Relaxed structures from a DFT study of these cases:
- WCl5 adsorbed on a full inhibitor layer of acetic acid (bound by AcOH → C2H3O2* + ½ H2; 5.6 per nm²) on bare TiN(100)
- the reaction [C2H3O2]* + WCl5 → Cl* + [C2H3O2]WCl4* at a full inhibitor layer of acetic acid (bound by AcOH → C2H3O2* + ½ H2; 5.6 per nm²) on bare TiN(100)
- the reaction WCl5 → WCl4* + Cl* at a full inhibitor layer of acetic acid (bound by AcOH → C2H3O2* + ½ H2; 5.6 per nm²) on bare TiN(100)
- WCl5 adsorbed on a full inhibitor layer of acetic acid (bound by AcOH → C2H3O2* + ½ H2; 5.6 per nm²), less one molecule per cell, on bare TiN(100)
- the reaction [C2H3O2]* + WCl5 → Cl* + [C2H3O2]WCl4* at a full inhibitor layer of acetic acid (bound by AcOH → C2H3O2* + ½ H2; 5.6 per nm²), less one molecule per cell, on bare TiN(100)

They can include metastable forms and reference structures, such as a clean host or a free molecule. Learned potentials proposed many of the starting structures, and made any amorphous part.

A slab (C20Cl5H30N80O20Ti80W, net moment 1.6 μB), relaxed in r2SCAN+rVV10 with the first 80 atoms held:
236
Lattice="13.3585 0 0 0 13.3585 0 0 0 30" pbc="T T F"
N 0 0 6
N 6.679 0 6
Ti 4.676 0.668 6
Ti 11.355 0.668 6
N 2.672 1.336 6
N 9.351 1.336 6
Ti 0.668 2.004 6
Ti 7.347 2.004 6
N 5.343 2.672 6
N 12.023 2.672 6
Ti 3.34 3.34 6
Ti 10.019 3.34 6
N 1.336 4.008 6
N 8.015 4.008 6
Ti 6.011 4.676 6
Ti 12.691 4.676 6
N 4.008 5.343 6
N 10.687 5.343 6
Ti 2.004 6.011 6
Ti 8.683 6.011 6
N 0 6.679 6
N 6.679 6.679 6
Ti 4.676 7.347 6
Ti 11.355 7.347 6
N 2.672 8.015 6
N 9.351 8.015 6
Ti 0.668 8.683 6
Ti 7.347 8.683 6
N 5.343 9.351 6
N 12.023 9.351 6
Ti 3.34 10.019 6
Ti 10.019 10.019 6
N 1.336 10.687 6
N 8.015 10.687 6
Ti 6.011 11.355 6
Ti 12.691 11.355 6
N 4.008 12.023 6
N 10.687 12.023 6
Ti 2.004 12.691 6
Ti 8.683 12.691 6
Ti 0 0 8.112
Ti 6.679 0 8.112
N 4.676 0.668 8.112
N 11.355 0.668 8.112
Ti 2.672 1.336 8.112
Ti 9.351 1.336 8.112
N 0.668 2.004 8.112
N 7.347 2.004 8.112
Ti 5.343 2.672 8.112
Ti 12.023 2.672 8.112
N 3.34 3.34 8.112
N 10.019 3.34 8.112
Ti 1.336 4.008 8.112
Ti 8.015 4.008 8.112
N 6.011 4.676 8.112
N 12.691 4.676 8.112
Ti 4.008 5.343 8.112
Ti 10.687 5.343 8.112
N 2.004 6.011 8.112
N 8.683 6.011 8.112
Ti 0 6.679 8.112
Ti 6.679 6.679 8.112
N 4.676 7.347 8.112
N 11.355 7.347 8.112
Ti 2.672 8.015 8.112
Ti 9.351 8.015 8.112
N 0.668 8.683 8.112
N 7.347 8.683 8.112
Ti 5.343 9.351 8.112
Ti 12.023 9.351 8.112
N 3.34 10.019 8.112
N 10.019 10.019 8.112
Ti 1.336 10.687 8.112
Ti 8.015 10.687 8.112
N 6.011 11.355 8.112
N 12.691 11.355 8.112
Ti 4.008 12.023 8.112
Ti 10.687 12.023 8.112
N 2.004 12.691 8.112
N 8.683 12.691 8.112
N 0.004 0.001 10.247
Ti 4.679 0.666 10.249
Ti 11.351 0.663 10.22
Ti 0.666 2.007 10.22
Ti 7.355 1.993 10.226
Ti 3.343 3.335 10.219
Ti 10.024 3.339 10.218
N 8.017 4.003 10.243
Ti 6.01 4.672 10.202
Ti 12.689 4.675 10.227
N 4.004 5.347 10.242
Ti 1.997 6.01 10.215
Ti 8.681 6.008 10.215
Ti 11.361 7.344 10.215
Ti 4.664 7.36 10.218
Ti 0.671 8.69 10.223
Ti 7.344 8.681 10.22
N 12.019 9.351 10.246
Ti 3.342 10.03 10.24
Ti 10.008 10.013 10.217
Ti 6.007 11.363 10.243
Ti 12.69 11.356 10.212
Ti 2.023 12.7 10.232
Ti 8.683 12.685 10.24
N 6.681 -0.001 10.277
N 2.675 1.34 10.268
N 9.355 1.331 10.263
N 5.348 2.667 10.26
N 12.022 2.671 10.258
N 1.335 4.007 10.253
N 10.688 5.343 10.254
N 0 6.681 10.254
N 6.672 6.678 10.252
N 2.666 8.022 10.26
N 9.35 8.008 10.253
N 5.342 9.356 10.26
N 1.339 10.695 10.262
N 8.009 10.686 10.264
N 4.012 12.026 10.281
N 10.683 12.017 10.26
N 6.009 4.685 12.215
N 12.686 11.355 12.233
Ti 13.349 0.009 12.349
N 11.371 0.634 12.281
N 0.642 1.998 12.276
N 7.371 1.992 12.277
N 3.368 3.356 12.285
N 10.012 3.364 12.285
Ti 3.994 5.347 12.338
N 2.009 5.993 12.276
N 8.651 5.994 12.283
N 4.654 7.374 12.276
N 11.375 7.357 12.277
N 7.357 8.634 12.259
N 0.652 8.718 12.29
N 9.991 9.993 12.274
N 6.014 11.371 12.305
N 2.027 12.716 12.288
Ti 6.695 0.011 12.377
N 4.68 0.692 12.368
Ti 9.378 1.322 12.392
Ti 2.686 1.357 12.405
Ti 5.356 2.688 12.388
Ti 12.022 2.683 12.382
Ti 1.331 4.009 12.369
Ti 8.027 4.001 12.352
N 12.689 4.677 12.351
Ti 10.687 5.349 12.371
Ti 0.005 6.678 12.366
Ti 6.654 6.654 12.364
Ti 2.655 8.033 12.378
Ti 9.338 7.989 12.365
Ti 5.343 9.348 12.373
Ti 12.019 9.344 12.352
N 3.331 10.011 12.354
Ti 1.321 10.711 12.375
Ti 8.013 10.682 12.389
Ti 4.013 12.034 12.436
Ti 10.685 11.993 12.391
N 8.7 12.673 12.358
O 5.665 3.02 14.35
O 1.481 3.729 14.346
O 7.73 3.888 14.315
O 4.218 5.553 14.327
O 5.767 9.334 14.349
O 11.854 9.602 14.335
O 0.153 13.128 14.341
O 9.762 1.489 14.352
O 2.448 1.709 14.391
O 11.764 2.486 14.378
O 10.533 5.667 14.365
O 6.249 6.493 14.395
O 0.303 6.844 14.367
O 9.506 7.663 14.373
O 2.312 7.846 14.39
O 7.78 10.306 14.355
O 1.104 11.103 14.382
O 10.88 11.619 14.385
O 4.043 11.881 14.445
C 6.683 3.502 14.924
C 5.162 6.134 14.937
C 6.884 9.606 14.904
C 0.707 12.165 14.949
Cl 6.984 0.362 14.956
C 10.774 1.943 14.96
C 1.923 2.71 14.961
C 10.061 6.682 14.955
C 1.309 7.325 14.964
C 11.367 10.599 14.952
C 4.357 11.323 15.518
H 2.565 10.162 15.669
H 7.323 7.936 16.041
O 5.474 11.556 16.101
C 7.158 8.997 16.234
H 4.066 9.38 16.207
C 3.499 10.312 16.195
C 10.776 1.845 16.45
C 6.695 3.651 16.4
C 4.917 6.423 16.386
C 10.217 6.742 16.442
H 4.277 7.308 16.422
C 11.38 10.527 16.443
C 0.926 12.33 16.419
C 1.823 2.732 16.451
C 1.322 7.232 16.459
H 11.19 7.199 16.641
H 1.917 12.782 16.553
H 6.948 4.679 16.657
H 1.756 6.264 16.723
H 8.031 9.446 16.691
H 10.273 0.931 16.764
H 1.685 1.731 16.848
H 11.79 1.909 16.84
H 10.197 2.685 16.845
H 7.498 3.022 16.782
H 2.773 3.098 16.849
H 1.02 3.4 16.755
H 4.369 5.599 16.84
H 10.488 9.978 16.755
H 12.257 9.976 16.778
H 0.183 13.006 16.837
H 5.76 3.332 16.853
H 10.22 5.741 16.868
H 5.829 6.628 16.936
H 0.308 7.26 16.85
H 9.451 7.366 16.897
H 1.933 8.017 16.899
H 6.297 9.107 16.893
H 0.918 11.375 16.938
H 11.324 11.515 16.892
Cl 4.352 0.709 17.169
H 3.35 10.622 17.232
Cl 8.522 11.836 17.235
W 6.415 12.879 17.223
Cl 7.389 1.222 18.428
Cl 5.732 11.69 19.078

A slab (C18Cl5H27N80O18Ti80W, net moment 2.1 μB), relaxed in r2SCAN+rVV10 with the first 80 atoms held:
229
Lattice="13.3585 0 0 0 13.3585 0 0 0 25" pbc="T T F"
N 0 0 6
N 6.679 0 6
Ti 4.676 0.668 6
Ti 11.355 0.668 6
N 2.672 1.336 6
N 9.351 1.336 6
Ti 0.668 2.004 6
Ti 7.347 2.004 6
N 5.343 2.672 6
N 12.023 2.672 6
Ti 3.34 3.34 6
Ti 10.019 3.34 6
N 1.336 4.008 6
N 8.015 4.008 6
Ti 6.011 4.676 6
Ti 12.691 4.676 6
N 4.008 5.343 6
N 10.687 5.343 6
Ti 2.004 6.011 6
Ti 8.683 6.011 6
N 0 6.679 6
N 6.679 6.679 6
Ti 4.676 7.347 6
Ti 11.355 7.347 6
N 2.672 8.015 6
N 9.351 8.015 6
Ti 0.668 8.683 6
Ti 7.347 8.683 6
N 5.343 9.351 6
N 12.023 9.351 6
Ti 3.34 10.019 6
Ti 10.019 10.019 6
N 1.336 10.687 6
N 8.015 10.687 6
Ti 6.011 11.355 6
Ti 12.691 11.355 6
N 4.008 12.023 6
N 10.687 12.023 6
Ti 2.004 12.691 6
Ti 8.683 12.691 6
Ti 0 0 8.112
Ti 6.679 0 8.112
N 4.676 0.668 8.112
N 11.355 0.668 8.112
Ti 2.672 1.336 8.112
Ti 9.351 1.336 8.112
N 0.668 2.004 8.112
N 7.347 2.004 8.112
Ti 5.343 2.672 8.112
Ti 12.023 2.672 8.112
N 3.34 3.34 8.112
N 10.019 3.34 8.112
Ti 1.336 4.008 8.112
Ti 8.015 4.008 8.112
N 6.011 4.676 8.112
N 12.691 4.676 8.112
Ti 4.008 5.343 8.112
Ti 10.687 5.343 8.112
N 2.004 6.011 8.112
N 8.683 6.011 8.112
Ti 0 6.679 8.112
Ti 6.679 6.679 8.112
N 4.676 7.347 8.112
N 11.355 7.347 8.112
Ti 2.672 8.015 8.112
Ti 9.351 8.015 8.112
N 0.668 8.683 8.112
N 7.347 8.683 8.112
Ti 5.343 9.351 8.112
Ti 12.023 9.351 8.112
N 3.34 10.019 8.112
N 10.019 10.019 8.112
Ti 1.336 10.687 8.112
Ti 8.015 10.687 8.112
N 6.011 11.355 8.112
N 12.691 11.355 8.112
Ti 4.008 12.023 8.112
Ti 10.687 12.023 8.112
N 2.004 12.691 8.112
N 8.683 12.691 8.112
Ti 4.674 0.672 10.217
N 9.357 1.332 10.243
Ti 0.659 2.007 10.237
Ti 7.356 1.998 10.225
N 5.346 2.672 10.244
Ti 3.34 3.347 10.216
Ti 6.015 4.675 10.209
Ti 1.999 6.011 10.226
Ti 8.685 5.998 10.226
Ti 11.36 7.338 10.227
Ti 4.666 7.357 10.221
Ti 0.667 8.688 10.223
Ti 7.346 8.676 10.219
Ti 3.343 10.023 10.229
Ti 10.016 10.014 10.217
N 1.339 10.692 10.25
Ti 6.011 11.353 10.213
Ti 12.69 11.362 10.218
Ti 2.006 12.702 10.222
Ti 8.685 12.683 10.235
N 0.002 0.003 10.267
Ti 11.361 0.667 10.253
N 2.67 1.344 10.255
N 12.02 2.671 10.269
Ti 10.025 3.341 10.252
N 1.332 4.008 10.264
N 8.019 4.001 10.26
Ti 12.687 4.673 10.252
N 4.008 5.349 10.251
N 10.688 5.341 10.272
N 0.001 6.679 10.262
N 6.677 6.678 10.251
N 2.668 8.019 10.259
N 9.351 8.007 10.252
N 5.343 9.352 10.256
N 12.021 9.351 10.254
N 8.014 10.682 10.251
N 4.008 12.025 10.254
N 10.686 12.021 10.258
N 6.681 13.357 10.251
N 6.009 4.676 12.236
N 6.009 11.354 12.24
N 12.693 11.356 12.245
N 4.666 0.703 12.277
Ti 9.359 1.314 12.303
N 0.657 1.992 12.299
N 7.351 1.976 12.28
N 3.373 3.359 12.276
N 2.018 5.993 12.291
N 8.651 5.991 12.296
N 4.658 7.379 12.283
N 11.378 7.364 12.288
N 7.354 8.646 12.278
N 0.656 8.718 12.286
N 3.345 10.028 12.35
N 9.991 9.997 12.279
N 2.039 12.714 12.277
N 8.676 12.667 12.337
N 11.363 0.648 12.364
Ti 2.679 1.362 12.372
Ti 5.357 2.674 12.353
Ti 12.011 2.668 12.367
N 10.007 3.343 12.361
Ti 1.345 4.012 12.384
Ti 8.01 3.992 12.381
N 12.696 4.685 12.366
Ti 4.015 5.347 12.357
Ti 10.678 5.348 12.405
Ti 0.006 6.682 12.383
Ti 6.671 6.668 12.357
Ti 2.668 8.029 12.375
Ti 9.338 8.004 12.36
Ti 5.344 9.359 12.369
Ti 12.02 9.358 12.366
Ti 1.341 10.69 12.355
Ti 8.016 10.679 12.362
Ti 4.008 12.038 12.365
Ti 10.689 12.01 12.376
Ti 0.002 13.35 12.398
Ti 6.672 13.349 12.359
O 1.267 10.992 14.343
O 2.578 1.704 14.387
O 5.641 2.824 14.362
O 1.609 3.729 14.367
O 7.642 3.838 14.385
O 4.312 5.562 14.368
O 10.517 5.751 14.397
O 6.318 6.57 14.374
O 0.314 6.899 14.38
O 9.477 7.739 14.36
O 2.329 7.889 14.382
O 5.705 9.5 14.385
O 11.841 9.656 14.376
O 7.729 10.472 14.36
O 10.835 11.661 14.375
O 4.287 12.257 14.38
O 0.309 13.015 14.403
O 6.308 13.225 14.351
Cl 9.136 1.039 14.846
Cl 12.036 2.715 14.927
C 5.255 6.184 14.941
C 0.957 12.069 14.936
C 5.271 12.819 14.948
C 2.116 2.734 14.964
C 6.636 3.329 14.962
C 10.042 6.774 14.963
C 1.299 7.436 14.963
C 6.75 9.933 14.954
C 11.281 10.631 14.96
C 5.07 6.523 16.389
H 4.519 7.468 16.414
C 6.865 9.784 16.441
C 11.103 10.563 16.445
C 1.401 12.187 16.361
C 5.198 13.05 16.426
C 2.13 2.778 16.459
C 6.624 3.3 16.458
C 10.125 6.865 16.454
C 1.256 7.53 16.458
H 2.305 11.598 16.494
H 4.652 0.628 16.572
W 10.514 1.692 16.56
H 7.486 8.903 16.629
H 10.051 10.331 16.634
H 1.563 13.228 16.625
H 1.149 2.439 16.805
H 7.11 2.376 16.787
H 5.601 3.299 16.829
H 2.269 3.802 16.801
H 11.001 6.334 16.818
H 0.236 7.426 16.819
H 10.127 7.906 16.767
H 1.694 8.473 16.782
H 6.195 13.162 16.849
H 2.894 2.12 16.866
H 7.195 4.131 16.866
H 4.473 5.765 16.891
H 9.242 6.375 16.874
H 1.858 6.717 16.87
H 6.027 6.664 16.886
H 5.891 9.633 16.9
H 11.731 9.789 16.88
H 7.371 10.649 16.868
H 11.298 11.533 16.9
H 4.641 12.256 16.917
H 0.621 11.788 17.014
Cl 12.308 0.689 17.52
Cl 10.133 3.691 17.505
Cl 9.045 0.556 18.01

A slab (C18Cl5H27N80O18Ti80W, net moment 2.1 μB), relaxed in r2SCAN+rVV10 with the first 80 atoms held:
229
Lattice="13.3585 0 0 0 13.3585 0 0 0 25" pbc="T T F"
N 0 0 6
N 6.679 0 6
Ti 4.676 0.668 6
Ti 11.355 0.668 6
N 2.672 1.336 6
N 9.351 1.336 6
Ti 0.668 2.004 6
Ti 7.347 2.004 6
N 5.343 2.672 6
N 12.023 2.672 6
Ti 3.34 3.34 6
Ti 10.019 3.34 6
N 1.336 4.008 6
N 8.015 4.008 6
Ti 6.011 4.676 6
Ti 12.691 4.676 6
N 4.008 5.343 6
N 10.687 5.343 6
Ti 2.004 6.011 6
Ti 8.683 6.011 6
N 0 6.679 6
N 6.679 6.679 6
Ti 4.676 7.347 6
Ti 11.355 7.347 6
N 2.672 8.015 6
N 9.351 8.015 6
Ti 0.668 8.683 6
Ti 7.347 8.683 6
N 5.343 9.351 6
N 12.023 9.351 6
Ti 3.34 10.019 6
Ti 10.019 10.019 6
N 1.336 10.687 6
N 8.015 10.687 6
Ti 6.011 11.355 6
Ti 12.691 11.355 6
N 4.008 12.023 6
N 10.687 12.023 6
Ti 2.004 12.691 6
Ti 8.683 12.691 6
Ti 0 0 8.112
Ti 6.679 0 8.112
N 4.676 0.668 8.112
N 11.355 0.668 8.112
Ti 2.672 1.336 8.112
Ti 9.351 1.336 8.112
N 0.668 2.004 8.112
N 7.347 2.004 8.112
Ti 5.343 2.672 8.112
Ti 12.023 2.672 8.112
N 3.34 3.34 8.112
N 10.019 3.34 8.112
Ti 1.336 4.008 8.112
Ti 8.015 4.008 8.112
N 6.011 4.676 8.112
N 12.691 4.676 8.112
Ti 4.008 5.343 8.112
Ti 10.687 5.343 8.112
N 2.004 6.011 8.112
N 8.683 6.011 8.112
Ti 0 6.679 8.112
Ti 6.679 6.679 8.112
N 4.676 7.347 8.112
N 11.355 7.347 8.112
Ti 2.672 8.015 8.112
Ti 9.351 8.015 8.112
N 0.668 8.683 8.112
N 7.347 8.683 8.112
Ti 5.343 9.351 8.112
Ti 12.023 9.351 8.112
N 3.34 10.019 8.112
N 10.019 10.019 8.112
Ti 1.336 10.687 8.112
Ti 8.015 10.687 8.112
N 6.011 11.355 8.112
N 12.691 11.355 8.112
Ti 4.008 12.023 8.112
Ti 10.687 12.023 8.112
N 2.004 12.691 8.112
N 8.683 12.691 8.112
Ti 4.674 0.672 10.216
N 9.357 1.332 10.243
Ti 0.66 2.007 10.237
Ti 7.355 1.999 10.223
N 5.347 2.672 10.244
Ti 3.34 3.346 10.216
Ti 6.015 4.675 10.208
Ti 1.999 6.012 10.225
Ti 8.684 5.999 10.225
Ti 11.36 7.339 10.227
Ti 4.666 7.356 10.221
Ti 0.667 8.689 10.222
Ti 7.346 8.676 10.219
Ti 3.343 10.023 10.228
Ti 10.016 10.014 10.217
N 1.339 10.692 10.25
Ti 6.011 11.353 10.212
Ti 12.69 11.361 10.218
Ti 2.006 12.701 10.221
Ti 8.685 12.683 10.233
N 0.002 0.003 10.267
Ti 11.36 0.667 10.252
N 2.67 1.344 10.255
N 12.02 2.672 10.27
Ti 10.025 3.341 10.251
N 1.333 4.008 10.264
N 8.018 4.001 10.259
Ti 12.687 4.674 10.251
N 4.007 5.349 10.251
N 10.688 5.341 10.273
N 0.001 6.679 10.263
N 6.676 6.678 10.251
N 2.668 8.019 10.259
N 9.351 8.007 10.252
N 5.343 9.352 10.256
N 12.021 9.351 10.255
N 8.014 10.682 10.25
N 4.008 12.025 10.254
N 10.686 12.021 10.257
N 6.68 13.357 10.251
N 6.009 4.676 12.236
N 6.009 11.354 12.24
N 12.693 11.356 12.245
N 4.666 0.702 12.277
Ti 9.358 1.315 12.302
N 0.657 1.993 12.299
N 7.352 1.976 12.279
N 3.373 3.359 12.276
N 2.018 5.993 12.29
N 8.651 5.991 12.296
N 4.658 7.379 12.283
N 11.378 7.364 12.288
N 7.354 8.647 12.279
N 0.656 8.718 12.287
N 9.991 9.997 12.279
N 2.038 12.714 12.278
N 8.675 12.667 12.336
N 11.363 0.648 12.363
Ti 2.679 1.361 12.373
Ti 5.357 2.674 12.354
Ti 12.011 2.667 12.367
N 10.007 3.342 12.359
Ti 1.346 4.011 12.385
Ti 8.009 3.992 12.382
N 12.696 4.685 12.365
Ti 4.015 5.347 12.358
Ti 10.677 5.349 12.407
Ti 0.006 6.681 12.385
Ti 6.671 6.668 12.359
Ti 2.667 8.028 12.375
Ti 9.339 8.004 12.361
Ti 5.345 9.359 12.371
Ti 12.019 9.359 12.368
N 3.346 10.027 12.351
Ti 1.341 10.69 12.357
Ti 8.016 10.679 12.363
Ti 4.009 12.037 12.368
Ti 10.689 12.011 12.376
Ti 0.004 13.349 12.4
Ti 6.671 13.349 12.359
O 1.265 10.988 14.342
O 2.577 1.703 14.387
O 5.641 2.827 14.362
O 1.609 3.727 14.368
O 7.643 3.84 14.384
O 4.311 5.563 14.367
O 10.516 5.752 14.398
O 6.317 6.57 14.374
O 0.316 6.89 14.375
O 9.477 7.741 14.36
O 2.329 7.885 14.387
O 5.705 9.504 14.387
O 11.836 9.659 14.382
O 7.729 10.476 14.36
O 10.829 11.663 14.373
O 4.287 12.261 14.382
O 0.308 13.012 14.405
O 6.309 13.227 14.35
Cl 9.136 1.035 14.849
Cl 12.034 2.717 14.925
C 5.25 6.19 14.94
C 0.951 12.062 14.939
C 5.268 12.829 14.948
C 2.116 2.733 14.964
C 6.635 3.335 14.962
C 10.042 6.777 14.964
C 1.299 7.431 14.964
C 6.747 9.942 14.956
C 11.265 10.631 14.961
C 5.06 6.552 16.381
H 4.601 7.545 16.384
C 6.855 9.808 16.445
C 11.056 10.559 16.441
C 1.382 12.17 16.368
C 5.191 13.079 16.422
C 2.133 2.78 16.459
C 6.618 3.317 16.458
C 10.128 6.869 16.455
C 1.203 7.548 16.454
H 2.275 11.566 16.511
H 4.683 0.68 16.55
W 10.506 1.696 16.562
H 7.453 8.915 16.646
H 10.001 10.321 16.605
H 1.555 13.209 16.635
H 0.364 8.209 16.684
H 7.073 2.379 16.795
H 1.136 2.495 16.808
H 5.594 3.35 16.825
H 2.327 3.797 16.796
H 11.019 6.361 16.814
H 10.105 7.909 16.769
H 2.863 2.086 16.869
H 7.214 4.131 16.863
H 4.383 5.857 16.872
H 9.26 6.355 16.877
H 0.975 6.571 16.881
H 6.013 6.612 16.901
H 2.117 7.955 16.879
H 5.876 9.685 16.902
H 11.674 9.786 16.892
H 7.379 10.667 16.864
H 11.236 11.529 16.903
H 4.6 12.313 16.92
H 6.188 13.16 16.853
H 0.589 11.783 17.012
Cl 12.29 0.672 17.508
Cl 10.147 3.7 17.508
Cl 9.027 0.581 18.019
